Relaxed structures from a DFT study of an O vacancy near the interface of SiO2 on the polar faces of 4H-SiC

They can include metastable forms and reference structures, such as a clean host or a free molecule. Learned potentials proposed many of the starting structures, and made any amorphous part.

A reaction's end (C91FH9O62Si120), relaxed in HSE06:
283
Lattice="11.0972 0 0 -0.4268 11.089 0 -0.8096 0.6209 25.9901" pbc="T T T"
C 4.078 4.636 0.505
C 4.963 1.634 0.639
C 3.185 7.63 0.625
C 7.985 1.059 0.731
C 0.989 5.311 0.722
C 6.172 6.868 0.705
C 8.292 9.04 0.703
C 10.869 0.122 0.772
C 1.906 2.387 0.763
C 10.034 3.064 0.795
C 7.05 3.899 0.783
C 9.204 6.079 0.804
C 0.2 8.298 0.808
C 5.324 9.822 0.784
C 2.337 10.571 0.762
Si 3.649 2.897 1.23
Si 2.77 5.857 1.173
Si 5.753 5.135 1.298
Si 4.893 8.092 1.335
Si 1.912 8.827 1.345
Si 7.052 10.336 1.272
Si 1.477 0.668 1.387
Si 6.617 2.182 1.355
Si 0.626 3.588 1.388
Si 8.755 4.33 1.392
Si -0.208 6.593 1.441
Si 7.87 7.33 1.35
Si 9.998 9.508 1.381
Si 4.055 11.05 1.364
Si 9.652 1.375 1.5
C 2.764 5.847 3.124
C 6.607 2.156 3.239
C 3.635 2.9 3.159
C 5.739 5.116 3.196
C 7.888 7.324 3.232
C 4.889 8.076 3.217
C 1.918 8.81 3.232
C 7.047 10.319 3.191
C 4.048 11.041 3.242
C 1.481 0.672 3.264
C 9.615 1.393 3.334
C 0.633 3.614 3.264
C 8.748 4.363 3.263
C -0.209 6.577 3.292
C 10.011 9.526 3.261
Si 5.321 3.39 3.843
Si 2.355 4.128 3.82
Si 4.459 6.345 3.824
Si 6.603 8.577 3.834
Si 6.183 0.433 3.862
Si 3.197 1.182 3.857
Si 0.223 1.9 3.922
Si 8.31 2.638 3.89
Si 10.457 4.848 3.893
Si 7.448 5.599 3.854
Si 1.51 7.076 3.851
Si 9.592 7.808 3.889
Si 3.618 9.312 3.865
Si 0.63 10.03 3.881
Si 8.737 10.755 3.899
C 5.318 3.382 5.742
C 2.351 4.126 5.731
C 7.447 5.597 5.744
C 4.459 6.345 5.726
C 1.501 7.075 5.746
C 6.595 8.568 5.732
C 6.175 0.419 5.753
C 3.191 1.175 5.759
C 0.207 1.899 5.794
C 8.302 2.634 5.769
C 10.45 4.85 5.769
C 9.59 7.809 5.769
C 3.613 9.306 5.758
C 0.628 10.031 5.774
C 8.729 10.756 5.778
Si 1.488 0.67 6.404
Si 9.584 1.397 6.385
Si 6.59 2.139 6.377
Si 3.618 2.894 6.388
Si 0.647 3.63 6.38
Si 8.732 4.362 6.371
Si 5.734 5.112 6.359
Si 2.769 5.845 6.382
Si -0.21 6.58 6.37
Si 7.869 7.329 6.36
Si 4.889 8.069 6.369
Si 1.913 8.8 6.389
Si 10.016 9.533 6.398
Si 7.019 10.279 6.395
Si 4.042 11.028 6.391
C 8.731 4.357 8.247
C 5.725 5.112 8.241
C -0.211 6.582 8.244
C 7.861 7.333 8.234
C 1.48 0.67 8.292
C 9.577 1.391 8.255
C 6.579 2.126 8.258
C 3.613 2.885 8.286
C 0.647 3.627 8.257
C 2.76 5.841 8.279
C 4.885 8.065 8.263
C 1.908 8.798 8.278
C 10.011 9.536 8.28
C 7.012 10.281 8.285
C 4.034 11.022 8.287
Si 10.04 3.106 8.847
Si 6.99 3.858 8.834
Si 9.162 6.115 8.821
Si 7.873 0.919 8.914
Si 4.881 1.651 8.944
Si 1.91 2.4 8.929
Si 4.032 4.606 8.921
Si 1.052 5.345 8.911
Si 6.161 6.831 8.887
Si 3.187 7.566 8.916
Si 0.198 8.301 8.9
Si 8.294 9.046 8.899
Si 5.305 9.785 8.923
Si 2.331 10.523 8.919
Si -0.664 11.267 8.908
C 10.047 3.092 10.706
C 6.975 3.845 10.683
C 9.156 6.118 10.667
C 7.871 0.922 10.822
C 1.901 2.405 10.835
C 4.03 4.602 10.828
C 1.046 5.338 10.819
C 6.155 6.828 10.781
C 3.184 7.564 10.82
C 0.188 8.292 10.788
C 8.286 9.043 10.79
C 5.298 9.783 10.827
C 2.32 10.522 10.808
C -0.674 11.273 10.797
C 4.872 1.647 10.874
Si 8.726 4.352 11.089
Si 1.464 0.671 11.417
Si 5.763 5.089 11.389
Si -0.264 6.557 11.394
Si 7.873 7.296 11.379
Si 1.889 8.796 11.423
Si 10.005 9.539 11.388
Si 7.009 10.279 11.434
Si 9.58 1.424 11.451
Si 6.598 2.162 11.453
Si 3.591 2.894 11.515
Si 0.596 3.617 11.461
Si 2.757 5.839 11.456
Si 4.889 8.057 11.464
Si 4.011 10.997 11.493
C 8.728 4.333 12.812
C 1.46 0.668 13.276
C 5.805 5.074 13.268
C -0.296 6.524 13.291
C 7.886 7.262 13.27
C 1.865 8.79 13.298
C 10 9.551 13.252
C 7.002 10.277 13.318
C 9.569 1.448 13.422
C 6.608 2.173 13.385
C 0.55 3.616 13.415
C 2.773 5.853 13.358
C 4.9 8.05 13.405
C 4.001 10.977 13.422
C 3.564 2.909 13.487
Si 10.181 4.786 13.843
Si 7.625 5.431 13.786
Si 9.581 7.806 13.829
Si 8.343 2.877 13.87
Si 4.544 6.291 13.924
Si 1.408 7.065 13.897
Si 6.645 8.52 13.942
Si 0.597 10.033 13.886
Si 8.713 10.77 13.912
Si 6.155 0.425 13.972
Si 3.133 1.131 14.005
Si 0.208 1.86 14.002
Si 5.335 3.409 13.968
Si 2.229 4.195 14.049
Si 3.539 9.21 14.052
C 8.707 4.404 15.128
H 1.247 7.136 15.344
O 9.515 7.934 15.457
O 0.621 10.178 15.532
O 8.713 10.508 15.539
O 6.056 0.439 15.59
O 2.89 0.982 15.637
O 5.502 3.627 15.597
O 4.788 6.154 15.55
O 6.963 8.555 15.57
O 0.387 1.626 15.662
O 1.961 4.506 15.658
O 3.307 8.948 15.671
Si 8.459 8.995 16.09
H 8.689 4.446 16.213
Si 1.457 0.492 16.264
Si 5.161 4.908 16.526
H 10.361 1.787 17.049
Si 2.374 5.16 17.092
O 2.446 6.771 17.091
Si 3.064 8.272 17.148
Si 6.189 0.764 17.153
O 7.407 1.805 17.33
O 3.845 4.57 17.397
O 8.709 8.948 17.65
O 4.848 1.475 17.732
O 6.232 5.258 17.679
O 4.545 8.195 17.797
O 9.984 1.582 17.914
O 6.033 10.439 17.9
O 1.038 11.403 17.877
O 2.09 9.14 18.11
O 1.475 4.603 18.316
Si 8.578 2.176 18.376
O 8.679 3.795 18.536
O 8.846 6.495 18.747
Si 5.548 9.099 18.674
Si 8.397 8.039 18.937
Si 1.305 10.239 19.047
Si 4.475 2.205 19.129
O 2.908 2.58 19.227
O 6.795 8.185 19.153
Si 5.817 5.018 19.268
F 0.542 7.265 19.347
O 5.391 3.475 19.442
Si 8.63 5.085 19.515
Si 1.832 3.702 19.621
H 4.78 5.939 19.726
O 8.179 1.443 19.762
O 4.737 9.553 19.978
O 9.24 8.705 20.122
O 0.467 3.03 20.168
O 7.153 5.195 20.166
H 0.782 6.957 20.204
O 4.836 1.145 20.279
O 2.37 10.623 20.265
Si -0.727 9.767 20.596
O 9.728 4.869 20.682
Si 3.952 10.751 20.694
O 2.412 4.615 20.867
O 9.473 11.04 21.143
Si 8.752 1.109 21.227
Si -0.56 3.604 21.292
O 9.515 2.454 21.738
O 1.079 6.655 21.757
O -0.063 9.023 21.913
O 7.432 0.795 22.157
Si 1.663 5.184 22.188
O 4.517 10.675 22.217
O 0.391 4.202 22.489
Si 0.241 7.675 22.727
Si 5.664 11.502 23.026
O 10.01 6.859 23.213
O 2.541 5.455 23.512
O 5.283 1.582 23.786
O 1.197 7.932 24.005
O 8.873 4.493 24.118
O 4.175 3.703 24.236
O 9.783 2.053 24.337
O 5.083 6.009 24.311
O 3.962 8.206 24.276
O 6.699 8.253 24.296
O 2.399 10.13 24.345
O 8.733 10.395 24.347
O 6.18 10.654 24.292
O 0.024 11.275 24.344
O 2.678 1.586 24.362
Si 9.625 5.917 24.474
Si 3.705 5.167 24.614
Si 4.14 2.197 24.733
Si 5.337 7.526 24.829
Si 2.469 8.579 24.769
Si 7.336 9.685 24.839
Si 1.525 11.342 24.911
Si 9.653 11.647 24.9
Si 8.822 3.147 25.059
O 7.469 2.166 25.346
O -0.069 5.7 25.296
O 8.583 6.789 25.363
H 1.011 3.013 25.659
H 6.269 4.505 25.679
H -0.633 8.873 25.704
H 4.485 10.453 25.682

A reaction's end (C91FH9O62Si120), relaxed in HSE06:
283
Lattice="11.0972 0 0 -0.4268 11.089 0 -0.8096 0.6209 25.9901" pbc="T T T"
C 4.032 4.639 0.518
C 3.146 7.634 0.647
C 7.933 1.053 0.747
C 4.892 1.648 0.685
C 0.944 5.304 0.736
C 6.128 6.867 0.717
C 8.238 9.038 0.713
C 10.826 0.121 0.791
C 1.859 2.388 0.785
C 9.986 3.055 0.805
C 7.006 3.895 0.792
C 9.157 6.071 0.823
C 0.157 8.294 0.82
C 5.282 9.827 0.79
C 2.289 10.563 0.783
Si 2.727 5.859 1.182
Si 3.595 2.91 1.263
Si 5.711 5.134 1.305
Si 4.854 8.094 1.345
Si 7.009 10.333 1.287
Si 1.434 0.668 1.403
Si 6.568 2.182 1.366
Si 0.58 3.584 1.402
Si 8.711 4.323 1.406
Si -0.25 6.588 1.448
Si 7.828 7.327 1.359
Si 1.87 8.822 1.362
Si 9.954 9.503 1.387
Si 4.006 11.047 1.379
Si 9.606 1.37 1.514
C 2.735 5.846 3.132
C 6.577 2.154 3.249
C 3.602 2.904 3.181
C 5.712 5.114 3.203
C 7.861 7.322 3.24
C 4.863 8.077 3.225
C 1.889 8.807 3.245
C 7.018 10.317 3.201
C 1.453 0.671 3.277
C 9.586 1.391 3.346
C 0.602 3.612 3.276
C 8.719 4.358 3.275
C -0.236 6.573 3.298
C 9.983 9.523 3.267
C 4.019 11.038 3.254
Si 2.325 4.13 3.831
Si 4.434 6.344 3.827
Si 6.579 8.574 3.84
Si 6.157 0.431 3.869
Si 3.17 1.181 3.867
Si 0.196 1.898 3.93
Si 8.283 2.635 3.899
Si 5.295 3.39 3.852
Si 10.43 4.846 3.899
Si 7.423 5.597 3.859
Si 1.484 7.073 3.857
Si 9.568 7.806 3.893
Si 3.593 9.309 3.873
Si 0.604 10.027 3.888
Si 8.712 10.752 3.906
C 5.308 3.38 5.747
C 2.339 4.126 5.737
C 7.438 5.596 5.747
C 4.45 6.343 5.728
C 1.491 7.073 5.749
C 6.587 8.566 5.736
C 6.166 0.417 5.757
C 3.18 1.173 5.764
C 0.197 1.897 5.801
C 8.292 2.632 5.775
C 10.439 4.849 5.774
C 9.582 7.807 5.771
C 3.604 9.304 5.762
C 0.617 10.029 5.778
C 8.721 10.754 5.782
Si 1.479 0.668 6.405
Si 9.576 1.395 6.387
Si 6.582 2.137 6.378
Si 3.61 2.893 6.388
Si 0.638 3.629 6.382
Si 8.725 4.361 6.373
Si 5.726 5.11 6.358
Si 2.76 5.843 6.382
Si -0.217 6.578 6.37
Si 7.864 7.327 6.359
Si 4.883 8.066 6.367
Si 1.905 8.798 6.388
Si 10.008 9.531 6.399
Si 7.013 10.277 6.394
Si 4.034 11.026 6.39
C 8.739 4.356 8.248
C 5.733 5.108 8.237
C -0.203 6.58 8.243
C 7.872 7.331 8.231
C 1.486 0.669 8.291
C 9.584 1.389 8.256
C 6.588 2.124 8.257
C 3.619 2.884 8.283
C 0.653 3.627 8.258
C 2.767 5.839 8.275
C 4.896 8.062 8.258
C 1.914 8.796 8.275
C 10.019 9.534 8.28
C 7.022 10.279 8.282
C 4.042 11.021 8.282
Si 10.05 3.103 8.847
Si 7.002 3.855 8.83
Si 9.174 6.113 8.82
Si 7.883 0.916 8.911
Si 4.891 1.652 8.935
Si 1.918 2.4 8.923
Si 4.043 4.606 8.912
Si 1.062 5.344 8.908
Si 6.177 6.826 8.874
Si 3.198 7.563 8.905
Si 0.207 8.298 8.896
Si 8.305 9.044 8.897
Si 5.318 9.784 8.911
Si 2.341 10.522 8.91
Si -0.655 11.264 8.906
C 10.072 3.088 10.705
C 7.004 3.842 10.678
C 9.185 6.116 10.665
C 7.896 0.92 10.817
C 1.925 2.406 10.828
C 4.056 4.604 10.816
C 1.071 5.337 10.816
C 6.192 6.819 10.76
C 3.214 7.562 10.803
C 0.212 8.29 10.782
C 8.313 9.041 10.789
C 5.329 9.782 10.809
C 2.347 10.522 10.796
C -0.651 11.27 10.794
C 4.897 1.651 10.859
Si 8.753 4.35 11.085
Si 1.49 0.671 11.403
Si 9.605 1.421 11.448
Si 6.625 2.16 11.442
Si 5.793 5.087 11.373
Si 2.785 5.84 11.442
Si -0.235 6.556 11.393
Si 7.904 7.292 11.373
Si 4.933 8.047 11.424
Si 1.919 8.793 11.4
Si 10.032 9.536 11.386
Si 7.038 10.277 11.428
Si 3.618 2.897 11.498
Si 0.622 3.616 11.456
Si 4.045 10.999 11.464
C 8.768 4.332 12.807
C 1.5 0.669 13.26
C 5.847 5.071 13.25
C 2.814 5.855 13.343
C -0.251 6.526 13.296
C 7.933 7.259 13.265
C 4.971 8.033 13.334
C 1.917 8.789 13.27
C 10.045 9.548 13.253
C 7.046 10.277 13.315
C 9.606 1.446 13.421
C 6.648 2.172 13.37
C 0.589 3.618 13.413
C 4.054 10.98 13.384
C 3.604 2.914 13.464
Si 10.22 4.787 13.841
Si 7.665 5.429 13.778
Si 9.624 7.805 13.836
Si 8.381 2.876 13.864
Si 5.376 3.407 13.946
Si 4.589 6.291 13.891
Si 1.459 7.07 13.888
Si 6.697 8.518 13.928
Si 3.626 9.197 13.942
Si 0.652 10.03 13.863
Si 8.757 10.766 13.917
Si 6.201 0.428 13.964
Si 3.184 1.134 13.961
Si 0.246 1.861 13.99
Si 2.271 4.2 14.039
C 8.742 4.401 15.124
H 1.32 7.157 15.339
O 4.829 6.151 15.525
O 9.558 7.931 15.465
O 3.545 8.838 15.53
O 0.71 10.172 15.509
O 8.761 10.501 15.545
O 6.103 0.463 15.584
O 2.961 1.002 15.592
O 5.552 3.622 15.573
O 2.011 4.532 15.65
O 7.013 8.556 15.559
O 0.434 1.623 15.651
Si 8.504 8.991 16.108
Si 1.534 0.507 16.203
H 8.723 4.44 16.209
Si 5.219 4.902 16.499
Si 3.409 8.192 16.999
H 10.37 1.758 17.135
Si 2.445 5.179 17.082
O 2.576 6.799 17.099
Si 6.221 0.784 17.152
O 7.44 1.82 17.364
O 3.904 4.556 17.373
O 6.288 5.254 17.649
O 4.871 1.505 17.71
O 4.855 8.06 17.698
O 8.75 8.949 17.672
O 1.178 11.41 17.811
O 2.69 9.333 17.855
O 6.07 10.454 17.895
O 9.996 1.569 18.003
O 1.526 4.675 18.311
Si 8.59 2.197 18.436
O 8.714 3.822 18.558
Si 5.652 9.087 18.662
O 8.964 6.549 18.82
Si 1.703 10.185 18.753
Si 8.473 8.087 19.002
Si 4.504 2.238 19.113
F 0.518 9.197 19.063
Si 5.853 5.032 19.238
O 6.881 8.219 19.234
O 2.95 2.66 19.251
O 5.455 3.482 19.431
Si 8.668 5.12 19.536
Si 1.859 3.781 19.638
H 4.794 5.939 19.671
O 8.149 1.494 19.828
O 4.761 9.525 19.925
O 7.175 5.253 20.141
O 4.858 1.138 20.229
O 0.493 3.091 20.163
O 9.22 8.775 20.229
O 2.422 10.598 20.154
H -0.264 10.851 20.45
Si 3.992 10.741 20.636
O 9.721 4.875 20.725
O 2.401 4.725 20.868
Si 9.926 9.922 21.11
Si -0.538 3.621 21.309
Si 8.504 1.257 21.381
O 9.553 2.447 21.75
O 8.753 10.904 21.667
O 1.005 6.753 21.793
O 7.121 1.25 22.237
Si 1.621 5.297 22.179
O -0.345 9.086 22.235
O 4.48 10.689 22.18
O 0.406 4.238 22.494
Si 0.141 7.672 22.813
Si 5.528 11.571 23.069
O 9.936 6.79 23.241
O 2.515 5.524 23.509
O 5.086 1.485 23.943
O 8.804 4.455 24.128
O 1.117 7.927 24.088
O 4.083 3.703 24.246
O 6.183 10.659 24.213
O 9.713 2.023 24.346
O 5.045 6.002 24.33
O 3.908 8.202 24.294
O 6.645 8.25 24.313
O 2.527 1.629 24.426
O 2.354 10.139 24.358
O 8.705 10.357 24.409
O -0.038 11.246 24.361
Si 9.561 5.869 24.502
Si 3.649 5.183 24.617
Si 3.987 2.224 24.81
Si 5.286 7.522 24.843
Si 2.414 8.583 24.791
Si 7.284 9.681 24.843
Si 1.456 11.331 24.935
Si 9.602 11.628 24.925
Si 8.761 3.121 25.074
O -0.126 5.663 25.317
O 7.405 2.153 25.361
O 8.521 6.753 25.382
H 0.973 3.017 25.681
H 6.229 4.501 25.688
H -0.667 8.871 25.716
H 4.445 10.465 25.688
